Relaxed point defects in AgZn3InS5 (P1)

Each is one defect in a periodic cell, named by the atoms that it adds and removes. Nearby atoms may have rearranged, and its site needn't be the most stable one. Unless it was free, the lattice is the bulk crystal's, which may come from another functional.

One interstitial Cu atom (Ag8CuIn8S40Zn24, charge -1), relaxed in r2SCAN:
81
Lattice="-6.4237 3.4011 9.8255 6.4421 3.4056 9.8241 0.0143 13.5766 0.0132" pbc="T T T"
S -0.741 12.406 2.046
Zn -0.018 3.335 2.104
S -0.678 5.552 2.127
Zn -0.056 10.19 2.054
S -0.912 8.89 3.803
S -0.845 2.193 3.939
S 2.356 6.888 3.902
Zn 0.023 6.752 3.972
Zn -0.012 13.56 3.967
S 2.345 13.687 3.957
Zn -0.069 10.027 5.6
S -0.8 12.238 5.643
S -0.646 5.562 5.846
S 2.322 10.013 5.809
Zn 0.045 3.286 5.863
S 2.362 3.313 5.869
Ag -3.171 5.642 5.964
Ag 3.24 5.677 5.985
Ag -3.256 12.412 5.994
Ag 3.184 12.492 6.119
S -0.914 9.047 7.637
In 0.765 11.837 7.724
S -0.869 15.868 7.693
Zn -3.236 9.072 7.796
Zn 3.164 9.151 7.802
Zn -3.14 15.88 7.812
Zn 3.291 16.056 7.82
In -0.003 6.779 7.891
S -3.98 13.696 8.048
S -3.976 6.872 8.067
S 2.464 6.932 8.071
S 2.474 13.946 8.212
Cu 0.253 14.275 8.722
S -3.845 3.488 9.748
S -3.832 10.314 9.724
Ag -6.354 3.464 9.808
S 2.549 3.595 9.759
Ag -6.367 10.178 9.848
S 2.525 10.329 9.769
Ag 0.021 16.918 9.786
Zn -3.189 5.708 9.913
Ag -0.157 10.229 9.885
Zn -3.161 12.578 9.9
Zn 3.262 12.586 9.905
S -0.858 5.783 9.99
Zn 3.22 5.795 9.953
S 5.555 5.824 9.976
S 5.586 12.57 9.956
S -0.878 12.773 10.015
In -3.222 9.079 11.775
In 3.285 9.115 11.785
In -3.184 15.887 11.833
In 3.227 15.91 11.797
S -4.055 6.717 11.872
Zn -0.016 6.787 11.909
S 2.359 6.765 11.912
S -4.097 13.546 11.869
S 2.364 13.554 11.906
S -0.749 9.006 11.982
Zn -0.031 13.598 11.961
S -0.719 15.842 12.006
S -0.84 5.661 13.779
Zn 0.011 10.243 13.822
S 2.342 10.285 13.754
Zn -3.186 12.436 13.776
S -0.843 12.426 13.799
Zn 3.175 12.447 13.846
Zn 0.011 17.048 13.844
S 2.346 17.107 13.753
Zn -3.197 5.667 13.856
Zn 3.245 5.671 13.851
Zn 0.094 6.786 15.634
S 2.386 6.674 15.721
S -0.653 9.021 15.693
S 2.308 13.428 15.732
Zn 0.005 13.552 15.687
S -0.698 15.813 15.713
S -0.814 19.387 17.54
S -0.915 12.545 17.574
In 0.001 10.257 17.731
In 0.009 17.07 17.734

One interstitial Cu atom (Ag8CuIn8S40Zn24, atomic moments summing to 0.7 μB), loosely relaxed in r2SCAN:
81
Lattice="-6.4237 3.4011 9.8255 6.4421 3.4056 9.8241 0.0143 13.5766 0.0132" pbc="T T T"
Zn -0.031 10.194 2.047
Zn -0.041 3.343 2.087
S -0.724 5.564 2.1
S -0.739 12.402 2.094
S -0.909 8.888 3.787
S -0.849 2.204 3.943
S 2.345 6.904 3.909
Zn 0.012 6.741 3.956
Zn 0.008 13.587 3.98
S 2.352 13.681 3.975
Zn -0.076 9.968 5.602
S -0.77 12.209 5.677
S -0.658 5.572 5.842
Zn 0.043 3.299 5.861
S 2.358 3.294 5.876
S 2.296 10.025 5.878
Ag -3.187 5.64 5.965
Ag 3.238 5.658 5.97
Ag -3.252 12.424 5.993
Ag 3.181 12.455 6.12
S -0.893 9.079 7.66
In 0.686 11.942 7.699
S -0.882 15.89 7.69
Zn -3.234 9.085 7.806
Zn 3.201 9.094 7.814
Zn -3.155 15.896 7.817
Zn 3.274 16.017 7.808
In 0 6.78 7.888
S -3.963 6.885 8.064
S 2.466 6.901 8.067
S -3.966 13.7 8.054
S 2.437 13.859 8.224
Cu 0.236 14.324 8.738
S -3.825 10.32 9.727
Ag -6.376 3.431 9.824
S -3.864 3.5 9.752
S 2.547 3.553 9.751
Ag -6.354 10.185 9.837
Ag -0.041 10.254 9.837
S 2.573 10.328 9.758
Ag 0.013 16.933 9.79
Zn -3.201 5.721 9.92
Zn 3.231 5.759 9.937
Zn -3.16 12.569 9.898
S -0.867 5.79 9.98
S 5.562 5.808 9.961
Zn 3.296 12.58 9.958
S 5.606 12.579 9.957
S -0.851 12.75 9.99
In -3.211 9.095 11.782
In 3.25 9.099 11.809
In -3.182 15.904 11.829
In 3.231 15.913 11.81
S -4.071 6.74 11.879
Zn -0.029 6.792 11.898
S 2.357 6.759 11.891
S -0.732 9.028 11.936
S -4.073 13.554 11.874
S 2.367 13.555 11.915
Zn -0.021 13.593 11.965
S -0.715 15.831 11.996
S 2.326 10.292 13.745
Zn -3.204 5.669 13.848
S -0.848 5.667 13.77
Zn -0.011 10.244 13.808
S -0.856 12.436 13.803
Zn 3.182 12.448 13.847
Zn -3.202 12.46 13.799
Zn 0.003 17.052 13.836
S 2.345 17.107 13.762
Zn 3.24 5.675 13.856
Zn 0.073 6.778 15.639
S 2.369 6.676 15.721
S -0.658 9.018 15.681
S 2.331 13.439 15.73
Zn 0.025 13.562 15.682
S -0.698 15.813 15.708
S -0.836 19.364 17.547
S -0.893 12.543 17.566
In 0.012 10.25 17.718
In 0.024 17.063 17.725

One interstitial Mg atom (Ag8In8MgS40Zn24, charge +2), relaxed in r2SCAN:
81
Lattice="-6.4237 3.4011 9.8255 6.4421 3.4056 9.8241 0.0143 13.5766 0.0132" pbc="T T T"
Zn -0.022 10.209 2.027
Zn -0.011 3.374 2.064
S -0.726 5.594 2.14
S -0.745 12.397 2.138
S -0.869 2.229 3.909
Zn 0.088 6.793 3.934
S 2.329 13.687 3.928
S 2.385 6.896 3.958
S -0.894 8.998 3.967
Zn -0.003 13.613 3.989
Zn 0.006 3.289 5.798
Zn 0.105 10.221 5.818
S 2.308 3.279 5.861
Ag -3.386 5.367 5.929
S -0.735 5.694 5.888
Mg -2.258 7.827 5.867
S 2.379 10.042 5.896
Ag -3.217 12.345 5.947
S -0.685 12.393 5.863
Ag 3.296 12.408 5.924
Ag 3.304 5.589 5.965
S -0.927 9.049 7.646
S -0.884 15.935 7.725
Zn 3.264 9.104 7.797
Zn -3.208 15.812 7.837
Zn 3.203 15.877 7.775
In 0.013 13.641 7.889
In 0.131 6.778 7.999
S -3.896 6.91 7.989
S 2.555 6.887 8.033
S -3.959 13.616 8.04
S 2.476 13.666 7.993
Zn -3.299 9.21 8.063
S -3.882 3.498 9.698
S 2.555 3.535 9.675
S 2.559 10.269 9.724
Ag 0.04 10.201 9.83
Ag 6.414 10.194 9.834
Zn 3.238 12.503 9.828
Ag -6.391 16.952 9.826
Ag 0.059 16.958 9.844
Zn -3.171 5.701 9.881
Zn 3.279 5.732 9.907
S -3.921 10.345 9.885
Zn -3.197 12.57 9.936
S -0.876 12.567 9.941
S -0.849 5.784 10.004
S 5.609 5.794 9.958
S 5.557 12.582 9.977
S 2.3 13.599 11.722
In 3.241 15.94 11.733
S -4.054 6.725 11.83
In 3.255 9.069 11.772
In -3.219 15.911 11.795
S 2.367 6.733 11.864
Zn -0.019 6.773 11.943
S -0.691 9.008 11.949
In -3.16 9.054 11.865
S -4.078 13.543 11.9
Zn -0.094 13.584 11.871
S -0.754 15.8 11.948
Zn 3.134 12.624 13.571
S 2.351 17.027 13.729
S -0.872 5.599 13.756
Zn 3.224 5.594 13.79
Zn -3.229 5.659 13.822
Zn 0.006 10.225 13.816
S 2.416 10.344 13.751
S -0.813 12.413 13.754
Zn -3.177 12.462 13.841
Zn 0.006 16.989 13.805
Zn 0.005 6.673 15.642
Zn 0.083 13.51 15.634
S 2.309 6.476 15.701
S -0.593 8.964 15.673
S 2.444 13.311 15.717
S -0.6 15.745 15.685
S -0.824 12.521 17.533
S -0.891 19.297 17.557
In 0.023 10.22 17.703
In 0.014 17.014 17.718

One interstitial Mg atom (Ag8In8MgS40Zn24), relaxed in r2SCAN:
81
Lattice="-6.4237 3.4011 9.8255 6.4421 3.4056 9.8241 0.0143 13.5766 0.0132" pbc="T T T"
Zn -0.05 10.196 2.026
Zn -0.034 3.334 2.104
S -0.69 5.554 2.125
S -0.738 12.408 2.058
S -0.931 8.911 3.769
S 2.344 6.894 3.897
S 2.344 13.689 3.943
S -0.847 2.197 3.954
Zn 0.015 6.779 3.952
Zn -0.012 13.563 3.975
Zn -0.127 10.043 5.565
S -0.766 12.283 5.697
Zn 0.056 3.334 5.825
S -0.659 5.593 5.823
S 2.297 9.98 5.832
S 2.366 3.297 5.876
Ag -3.183 5.647 5.972
Ag 3.229 5.667 5.965
Ag -3.235 12.41 5.988
Ag 3.229 12.421 5.997
S -0.92 9.073 7.621
In 0.875 11.687 7.69
S -0.918 16.036 7.713
Zn -3.245 9.075 7.787
Zn 3.193 9.094 7.813
Zn -3.209 15.905 7.813
Zn 3.344 16.057 7.81
In -0.004 6.803 7.866
S -3.96 13.7 8.049
S -3.984 6.878 8.064
S 2.458 6.894 8.066
S 2.567 13.894 8.149
Mg 0.295 14.415 8.878
S -3.862 3.509 9.75
S -3.834 10.31 9.718
Ag -6.37 3.474 9.824
Ag -0.014 3.513 9.824
S 2.53 3.552 9.754
S 2.566 10.28 9.793
Zn -3.208 5.729 9.917
Zn 3.208 5.77 9.95
Ag -0.104 10.139 9.88
Ag -6.36 10.173 9.853
Zn 3.283 12.539 9.914
Zn -3.199 12.567 9.913
S 5.601 12.566 9.939
S 5.537 5.821 9.979
S -0.881 5.882 9.991
S -0.895 12.685 10.077
In -3.229 9.081 11.773
In 3.285 9.082 11.825
In -3.197 15.896 11.819
In 3.242 15.906 11.816
S -4.074 6.724 11.875
S 2.355 6.747 11.908
Zn -0.014 6.807 11.937
S -4.094 13.553 11.879
S 2.341 13.554 11.868
S -0.758 9.014 11.999
Zn -0.064 13.555 12.031
S -0.714 15.819 11.96
S -0.85 5.649 13.774
Zn -3.203 5.67 13.846
Zn 3.244 5.663 13.85
Zn 0.004 10.231 13.837
S 2.33 10.283 13.753
Zn -3.194 12.434 13.776
Zn 3.159 12.441 13.823
Zn 0.01 17.045 13.82
S 2.342 17.1 13.755
S -0.856 12.414 13.851
Zn 0.087 6.787 15.618
S 2.377 6.681 15.703
S -0.668 9.012 15.697
S 2.328 13.436 15.714
Zn 0.032 13.555 15.711
S -0.672 15.81 15.696
S -0.78 19.391 17.542
S -0.902 12.541 17.58
In -0.007 10.245 17.732
In 0.023 17.069 17.718

One interstitial Mg atom (Ag8In8MgS40Zn24, charge +1, atomic moments summing to 0.7 μB), relaxed in r2SCAN:
81
Lattice="-6.4237 3.4011 9.8255 6.4421 3.4056 9.8241 0.0143 13.5766 0.0132" pbc="T T T"
Zn -0.019 10.202 2.024
Zn -0.058 3.337 2.09
S -0.726 5.562 2.104
S -0.73 12.405 2.123
S -0.927 8.91 3.752
Zn 0.013 6.772 3.936
S 2.343 6.907 3.91
S -0.854 2.198 3.957
Zn 0.015 13.585 4.012
S 2.356 13.679 3.951
Zn -0.136 9.985 5.568
Zn 0.029 3.348 5.824
S -0.671 5.609 5.816
S -0.721 12.258 5.768
S 2.341 3.275 5.871
S 2.274 9.997 5.904
Ag -3.197 5.637 5.966
Ag 3.225 5.639 5.955
Ag -3.22 12.428 5.994
Ag 3.245 12.394 5.977
S -0.902 9.104 7.643
In 0.848 11.741 7.672
S -0.929 16.071 7.726
Zn 3.233 9.04 7.819
Zn -3.246 9.086 7.802
Zn -3.219 15.935 7.816
Zn 3.305 16.006 7.774
In -0.006 6.805 7.859
S -3.978 6.888 8.051
S 2.455 6.868 8.059
S -3.941 13.715 8.055
S 2.48 13.783 8.161
Mg 0.302 14.544 8.981
S 2.523 3.495 9.738
S -3.828 10.319 9.724
Ag -6.403 3.43 9.837
S -3.891 3.52 9.755
Ag -0.023 3.588 9.837
Ag -6.354 10.171 9.845
Ag -0.007 10.183 9.845
S 2.598 10.292 9.761
Zn -3.235 5.741 9.916
Zn 3.213 5.734 9.928
Zn -3.177 12.558 9.899
S 5.621 12.575 9.941
S 5.537 5.799 9.967
S -0.907 5.924 9.988
Zn 3.321 12.539 9.966
S -0.841 12.681 10.007
In -3.223 9.092 11.781
In 3.252 9.067 11.835
In -3.193 15.905 11.805
In 3.252 15.902 11.831
S -4.092 6.741 11.88
S 2.349 6.733 11.885
Zn -0.024 6.83 11.934
S -4.061 13.551 11.878
S 2.344 13.552 11.877
S -0.705 15.803 11.936
S -0.744 9.051 11.954
Zn -0.055 13.535 12.021
S 2.32 10.291 13.745
Zn -3.211 5.668 13.834
S -0.858 5.651 13.761
Zn -0.011 10.227 13.831
S -0.867 12.418 13.847
Zn 3.167 12.443 13.829
Zn -3.207 12.454 13.8
Zn 0.009 17.045 13.804
S 2.347 17.094 13.766
Zn 3.236 5.666 13.853
Zn 0.058 6.771 15.63
S 2.351 6.681 15.7
S -0.676 9.002 15.688
S 2.354 13.451 15.716
Zn 0.054 13.553 15.699
S -0.661 15.802 15.685
S -0.88 12.534 17.569
S -0.823 19.353 17.551
In 0 10.231 17.722
In 0.046 17.054 17.708

One interstitial C atom (Ag8CIn8S40Zn24, charge +2), loosely relaxed in r2SCAN:
81
Lattice="-6.4237 3.4011 9.8255 6.4421 3.4056 9.8241 0.0143 13.5766 0.0132" pbc="T T T"
Zn -0.014 10.203 1.998
Zn -0.041 3.389 2.052
S -0.743 5.612 2.089
S -0.728 12.406 2.078
S -0.86 2.22 3.892
S 2.325 6.866 3.939
S -0.759 9.007 3.856
Zn 0.004 13.621 3.919
S 2.345 13.667 3.884
Zn -0.004 6.782 3.952
Zn 0.064 10.157 5.732
Zn 0.052 3.333 5.759
S 2.354 3.253 5.836
Ag -3.201 5.627 5.847
S -0.679 5.572 5.814
S -0.686 12.377 5.815
Ag 3.279 5.588 5.942
S 2.382 10.008 5.851
Ag -3.205 12.335 5.945
Ag 3.272 12.36 5.887
S -0.803 9.113 7.666
Zn -3.163 15.927 7.749
S -0.845 15.928 7.679
In 0.032 6.765 7.843
Zn 3.116 9.047 7.841
Zn 3.236 15.892 7.755
In 0.035 13.644 7.853
S 2.485 6.839 8.016
S -3.967 6.868 7.979
S -3.917 13.691 7.97
S 2.502 13.671 7.955
Zn -2.95 8.862 8.294
S -3.881 3.497 9.666
S 2.552 3.521 9.664
S 2.563 10.298 9.728
Ag -6.4 3.442 9.789
Ag 0.032 3.458 9.765
Ag -6.387 10.204 9.809
Ag 0.048 10.196 9.814
S -3.856 10.297 9.813
Zn 3.247 12.521 9.808
Zn -3.219 5.708 9.873
Zn 3.235 5.735 9.903
S -0.892 5.835 9.936
S 5.565 5.827 9.938
Zn -3.151 12.552 9.858
S -0.842 12.584 9.91
S 5.582 12.592 9.912
S 2.354 13.577 11.735
In -3.195 15.909 11.741
In 3.256 15.919 11.709
S -4.08 6.725 11.828
In 3.231 9.121 11.803
S -4.068 13.549 11.788
Zn -0.033 13.627 11.821
Zn -0.019 6.807 11.861
S 2.362 6.764 11.855
In -3.175 9.048 11.88
S -0.709 9.035 11.936
S -0.726 15.831 11.896
S -0.911 12.43 13.65
Zn 3.371 12.527 13.57
S -0.853 5.659 13.711
S 2.364 10.435 13.723
Zn -3.292 12.416 13.712
S 2.37 17.049 13.72
Zn 0.02 17.074 13.698
Zn -3.213 5.649 13.796
Zn 3.235 5.659 13.797
Zn 0.022 10.257 13.785
C 2.814 13.667 15.133
Zn 0.066 6.751 15.585
S -0.624 9.016 15.634
Zn -0.913 13.639 15.562
S -0.613 15.89 15.638
S 2.368 6.669 15.657
S 1.87 13.679 16.382
S -0.853 19.374 17.508
S -0.944 12.543 17.556
In -0.019 10.23 17.681
In 0.03 17.111 17.727

One interstitial C atom (Ag8CIn8S40Zn24, charge +4), loosely relaxed in r2SCAN:
81
Lattice="-6.4237 3.4011 9.8255 6.4421 3.4056 9.8241 0.0143 13.5766 0.0132" pbc="T T T"
Ag 0.034 6.796 0.073
Zn -0.023 3.418 2.04
S -0.776 5.613 2.136
Zn -0.018 10.153 2.07
S -0.718 12.381 2.126
S 2.339 13.724 3.841
S -0.823 2.259 3.92
S 2.301 6.872 3.948
S -0.853 9.017 3.917
Zn -0.024 6.795 3.986
Zn -0.012 13.636 3.958
Zn 0.075 3.389 5.806
S -0.698 5.59 5.849
Zn 0.072 10.095 5.788
S 2.355 3.274 5.885
Ag -3.206 5.489 5.876
Ag 3.262 5.621 5.946
S 2.386 9.964 5.893
S -0.556 12.379 5.875
Ag 2.755 12.373 5.858
Ag -2.923 12.488 6.242
S -0.836 9.104 7.689
S -0.825 15.938 7.7
Zn 3.192 8.998 7.828
Zn -3.118 15.933 7.835
Zn 3.194 15.921 7.811
In 0.033 6.774 7.878
In 0.072 13.673 7.936
S -3.945 6.843 7.961
S 2.552 13.682 7.968
S 2.487 6.814 8.053
S -3.9 13.716 8.115
Zn -2.988 8.858 8.284
S -3.916 3.522 9.674
S 2.546 10.25 9.693
Ag 0.009 3.449 9.799
S 2.529 3.506 9.776
Ag 0.041 10.179 9.805
S -3.889 10.295 9.767
Zn 3.256 12.431 9.757
Zn -3.205 5.723 9.883
Zn 3.26 5.732 9.928
Zn -3.148 12.497 9.95
S -0.845 12.559 9.934
S 5.573 12.569 9.949
S -0.882 5.813 9.966
S 5.572 5.764 9.991
In 3.318 15.693 11.625
S 2.315 13.447 11.689
In -3.285 15.869 11.713
S -4.087 6.757 11.818
In 3.21 9.133 11.776
S 2.344 6.747 11.886
Zn -0.053 6.845 11.853
S -0.738 9.046 11.923
In -3.209 9.095 11.858
S -4.088 13.512 11.853
Zn -0.072 13.559 11.851
S -0.806 15.769 11.874
Zn 3.306 12.414 13.508
Zn -0.336 17.191 13.552
S -0.915 5.755 13.739
S -0.91 12.367 13.665
Zn -3.283 5.731 13.797
Zn 0.01 10.196 13.782
S 2.351 10.347 13.773
Zn -3.273 12.407 13.784
S 2.099 16.603 13.821
Zn 3.417 6.193 13.852
C 1.478 15.39 14.925
S 2.117 13.816 15.252
Zn 0.019 6.805 15.625
Zn -0.305 13.228 15.647
S -0.118 15.733 15.552
S 2.305 6.549 15.734
S -0.645 9.028 15.675
S -0.894 19.345 17.503
S -0.88 12.493 17.65
In 0.013 10.176 17.752
In 0.106 17.202 17.911
Ag 0.03 20.362 19.626

One interstitial C atom (Ag8CIn8S40Zn24), loosely relaxed in r2SCAN:
81
Lattice="-6.4237 3.4011 9.8255 6.4421 3.4056 9.8241 0.0143 13.5766 0.0132" pbc="T T T"
Ag -0.014 6.775 0.043
Zn -0.102 3.411 2.027
Zn -0.025 10.176 2.034
S -0.918 5.592 2.093
S -0.757 12.386 2.09
S 2.348 6.859 3.8
S -0.9 2.201 3.87
Zn -0.016 6.792 3.87
S -0.814 9.019 3.895
Zn -0.017 13.6 3.939
S 2.325 13.646 3.874
Zn 0.035 3.299 5.736
S 2.34 3.232 5.819
S -0.628 5.554 5.767
Zn 0.054 10.111 5.779
S -0.659 12.346 5.819
Ag 3.194 5.618 5.877
S 2.348 10.014 5.865
Ag -3.182 12.45 5.934
Ag 3.213 12.385 5.923
Ag -3.127 5.504 6.075
S -0.932 9.046 7.637
S -0.898 15.857 7.625
Zn 3.217 15.859 7.736
In -0.002 6.748 7.821
Zn -3.288 9.091 7.799
Zn 3.229 9.075 7.771
Zn -3.229 15.854 7.752
In 0 13.58 7.858
S -4.002 6.873 8.026
S 2.462 6.87 7.994
S -3.967 13.656 8.033
S 2.465 13.662 8.01
S -3.925 3.444 9.669
S 2.56 3.466 9.661
Ag -0.065 10.04 9.677
S -3.904 10.25 9.732
S 2.548 10.291 9.666
S -0.936 5.551 9.76
Ag 0.081 16.785 9.752
Zn -3.27 5.672 9.862
Zn 3.193 5.712 9.865
S 5.521 5.779 9.933
Zn -3.222 12.468 9.878
S -0.87 12.533 9.943
Zn 3.232 12.505 9.864
S 5.563 12.602 9.931
Zn -0.165 6.642 11.63
C -0.934 8.488 11.646
In -3.081 8.992 11.734
In -3.217 15.858 11.743
In 3.216 15.863 11.742
S -4.146 6.693 11.808
S 2.261 6.665 11.799
In 2.982 9.089 11.84
S -4.068 13.506 11.835
S 2.358 13.502 11.845
Zn -0.028 13.568 11.869
S -0.748 15.785 11.919
S 0.206 9.61 12.019
S -0.892 5.646 13.648
S 2.327 17.05 13.697
Zn -3.253 5.634 13.751
Zn 3.18 5.636 13.75
Zn -3.24 12.416 13.806
Zn 3.289 12.546 13.847
S -0.871 12.587 13.818
Zn -0.016 17.041 13.754
S 2.53 10.379 13.957
Zn 0.221 10.612 14.183
Zn 0.025 6.764 15.521
S 2.325 6.618 15.645
S -0.673 9.048 15.618
S 2.353 13.5 15.72
Zn 0.049 13.665 15.695
S -0.679 15.87 15.67
S -0.865 12.54 17.53
S -0.876 19.367 17.459
In -0.023 10.229 17.717
In 0.012 17.082 17.706
Ag -0.003 6.795 19.598

One interstitial C atom (Ag8CIn8S40Zn24, charge -2), loosely relaxed in r2SCAN:
81
Lattice="-6.4237 3.4011 9.8255 6.4421 3.4056 9.8241 0.0143 13.5766 0.0132" pbc="T T T"
Ag -0.007 0.023 0.044
Zn -0.114 3.475 2.103
S -0.834 5.7 2.143
Zn -0.131 10.179 2.086
S -0.776 12.402 2.143
S -0.879 2.256 3.943
S 2.293 6.928 3.922
S 2.303 13.711 3.887
Zn -0.068 6.882 3.986
S -0.949 9.047 3.954
Zn -0.048 13.608 3.984
Zn 0.036 3.348 5.824
Ag 3.258 5.568 5.834
S 2.327 10.005 5.843
Zn 0.007 10.126 5.806
Ag 3.258 12.35 5.843
S 2.344 3.236 5.891
S -0.649 5.602 5.874
S -0.66 12.398 5.896
Ag -3.209 12.538 5.883
Ag -3.16 5.547 6.089
Zn 3.256 8.798 7.586
S -0.86 9.135 7.748
Zn -3.16 15.924 7.817
S -0.834 15.943 7.753
In 0.007 6.836 7.918
Zn -3.186 9.096 7.91
S 2.494 13.737 7.861
Zn 3.236 15.962 7.869
S 2.466 6.662 7.993
In 0.015 13.609 7.969
S -3.939 6.896 8.126
S -3.887 13.722 8.064
Zn 3.395 12.236 9.333
S 2.55 10.017 9.358
S -3.886 3.541 9.721
Ag 0.105 3.452 9.849
S 2.621 3.464 9.841
Ag -6.371 10.171 9.843
S -3.837 10.322 9.81
Ag 0.052 10.357 9.851
Zn -3.13 12.558 9.927
S 5.636 12.595 9.86
Zn 3.184 5.742 10.022
Zn -3.188 5.751 9.984
S -0.853 5.846 10.028
S 5.549 5.831 10.008
S -0.842 12.745 10.102
S 2.325 12.243 11.283
In -3.168 9.12 11.849
In 3.143 9.698 11.782
S -4.132 13.544 11.848
In -3.238 15.884 11.784
S -4.106 6.788 11.91
Zn 0.061 6.871 11.932
S 2.401 6.992 11.869
In 3.119 15.523 11.891
S -0.701 9.091 11.988
S -0.79 15.889 11.972
Zn 0.22 13.796 12.243
C 2.206 13.622 12.375
Zn 3.181 5.753 13.736
S 2.354 17.163 13.672
Zn -3.206 5.666 13.838
S -0.85 5.699 13.765
S -0.896 12.446 13.833
Zn -3.23 12.479 13.778
Zn 0.038 17.089 13.788
Zn 0.056 10.293 13.869
Zn 3.015 12.718 13.968
S 2.355 10.37 14.062
S 2.356 6.633 15.713
Zn 0.054 6.777 15.659
S -0.657 9.009 15.717
Zn 0.047 13.557 15.696
S -0.638 15.833 15.665
S 2.331 13.582 15.973
S -0.86 12.486 17.551
S -0.841 19.352 17.56
In 0.107 17.074 17.674
In 0.044 10.213 17.755

One interstitial C atom (Ag8CIn8S40Zn24, charge -1, atomic moments summing to 0.5 μB), loosely relaxed in r2SCAN:
81
Lattice="-6.4237 3.4011 9.8255 6.4421 3.4056 9.8241 0.0143 13.5766 0.0132" pbc="T T T"
Ag -0.027 6.73 0.09
Zn -0.144 3.431 2.019
Zn -0.018 10.187 2.041
S -1.025 5.574 2.105
S -0.762 12.393 2.092
Zn -0.054 6.774 3.839
S 2.3 6.84 3.767
S -0.908 2.213 3.883
S -0.8 9.03 3.895
Zn -0.031 13.613 3.941
S 2.313 13.624 3.885
Zn 0.035 3.347 5.732
S 2.34 3.245 5.818
S -0.619 5.592 5.795
Ag 3.187 5.649 5.847
S 2.357 9.987 5.838
Zn 0.056 10.096 5.801
S -0.642 12.357 5.825
Ag -3.161 12.435 5.944
Ag 3.208 12.359 5.932
Ag -3.12 5.502 6.082
S -0.899 15.904 7.613
S -0.912 9.074 7.671
Zn 3.264 9.058 7.736
Zn 3.218 15.88 7.736
Zn -3.259 9.099 7.815
In 0.014 13.635 7.831
Zn -3.228 15.859 7.753
In -0.01 6.783 7.876
S -3.981 6.868 8.045
S 2.462 6.867 7.998
S -3.969 13.662 8.017
S 2.479 13.682 8.003
Ag 0.172 10.512 9.376
S 2.683 10.331 9.603
S -3.91 3.442 9.681
S 2.555 3.47 9.67
S -3.912 10.247 9.743
S -0.921 5.578 9.825
Ag 0.069 16.807 9.761
Zn -3.25 5.679 9.893
Zn 3.189 5.724 9.876
S 5.516 5.779 9.913
Zn -3.253 12.458 9.865
Zn 3.27 12.541 9.867
S 5.597 12.602 9.938
S -0.924 12.711 9.916
In -3.052 8.944 11.735
In 3.208 15.858 11.747
Zn -0.201 6.616 11.791
S 2.24 6.631 11.819
S -4.197 6.66 11.821
C -0.99 8.396 11.82
In 2.789 9.117 11.816
S 0.119 9.678 11.812
S -4.067 13.502 11.836
S 2.351 13.498 11.848
In -3.203 15.848 11.754
Zn -0.042 13.568 11.899
S -0.735 15.792 11.942
S -0.914 5.523 13.745
S 2.337 17.033 13.715
Zn -3.269 5.618 13.756
Zn 3.174 5.636 13.757
Zn -3.232 12.365 13.789
S -0.859 12.514 13.807
Zn -0.007 16.964 13.822
Zn 3.309 12.533 13.852
S 2.556 10.382 13.97
Zn 0.233 10.461 13.984
Zn 0.005 6.754 15.528
S -0.677 9.021 15.578
S 2.315 6.619 15.651
S 2.372 13.491 15.722
Zn 0.066 13.571 15.685
S -0.679 15.784 15.711
S -0.832 12.495 17.538
S -0.874 19.359 17.485
In 0 10.18 17.669
In 0.012 17.071 17.699
Ag 0.013 6.807 19.61

One interstitial C atom (Ag8CIn8S40Zn24, charge +1, atomic moments summing to 0.7 μB), loosely relaxed in r2SCAN:
81
Lattice="-6.4237 3.4011 9.8255 6.4421 3.4056 9.8241 0.0143 13.5766 0.0132" pbc="T T T"
Zn -0.046 3.409 2.074
S -0.733 5.625 2.128
Zn -0.026 10.156 2.086
S -0.685 12.395 2.128
S -0.868 2.22 3.903
S 2.354 6.868 3.931
S -0.854 9.007 3.931
S 2.362 13.682 3.916
Zn 0.01 6.824 3.984
Zn 0.024 13.623 3.982
S 2.352 3.241 5.739
Zn 0.024 3.337 5.761
Zn 0.049 10.11 5.806
S -0.662 12.355 5.817
Ag -3.165 5.628 5.917
S -0.631 5.583 5.867
S 2.353 9.987 5.895
Ag 3.261 12.323 5.897
Ag 3.223 5.617 6.014
Ag -3.19 12.396 5.962
Zn 3.346 15.473 7.271
S -0.939 15.835 7.612
S -0.859 9.128 7.711
Zn -3.192 9.084 7.785
Zn 3.236 9.071 7.816
Zn -3.289 15.86 7.797
In 0.049 6.847 7.889
In -0.034 13.548 7.87
S -3.946 6.881 8.003
S 2.449 13.536 8.009
S 2.512 6.86 8.122
S -3.946 13.648 8.057
S 1.896 3.361 8.974
S -3.89 3.49 9.729
S -3.856 10.281 9.715
S 2.573 10.292 9.735
Ag -0.532 3.385 9.764
Ag 6.408 3.427 9.808
Ag -6.379 10.191 9.824
Ag 0.051 10.196 9.818
Zn -3.228 5.74 9.868
Zn -3.195 12.499 9.924
Zn 3.253 12.509 9.941
S 5.604 5.828 9.954
S -0.882 5.855 9.973
S -0.861 12.588 9.98
S 5.574 12.589 9.975
Zn 3.293 5.803 10.064
C 2.82 3.801 10.171
S -4.091 6.761 11.809
In -3.193 9.111 11.782
In 3.243 9.147 11.81
S 2.384 13.612 11.846
In -3.227 15.841 11.804
Zn -0.032 6.83 11.917
S 2.349 6.81 11.946
S -0.729 9.039 11.947
S -4.068 13.494 11.886
Zn -0.002 13.577 11.898
In 3.306 15.959 11.869
S -0.738 15.797 11.976
S -0.848 5.644 13.745
Zn -3.19 5.658 13.677
S 2.345 10.341 13.743
Zn 0.004 10.24 13.805
Zn -3.179 12.419 13.845
S -0.827 12.432 13.754
Zn 3.23 12.487 13.819
Zn 0.006 17.038 13.817
S 2.344 17.115 13.792
Zn 3.221 5.685 13.865
Zn 0.03 6.768 15.63
Zn 0.064 13.528 15.642
S 2.331 6.689 15.72
S -0.67 9.005 15.675
S 2.369 13.448 15.711
S -0.645 15.781 15.674
S -0.861 12.546 17.539
S -0.885 19.279 17.529
In 0.03 10.261 17.684
In 0.045 16.975 17.721
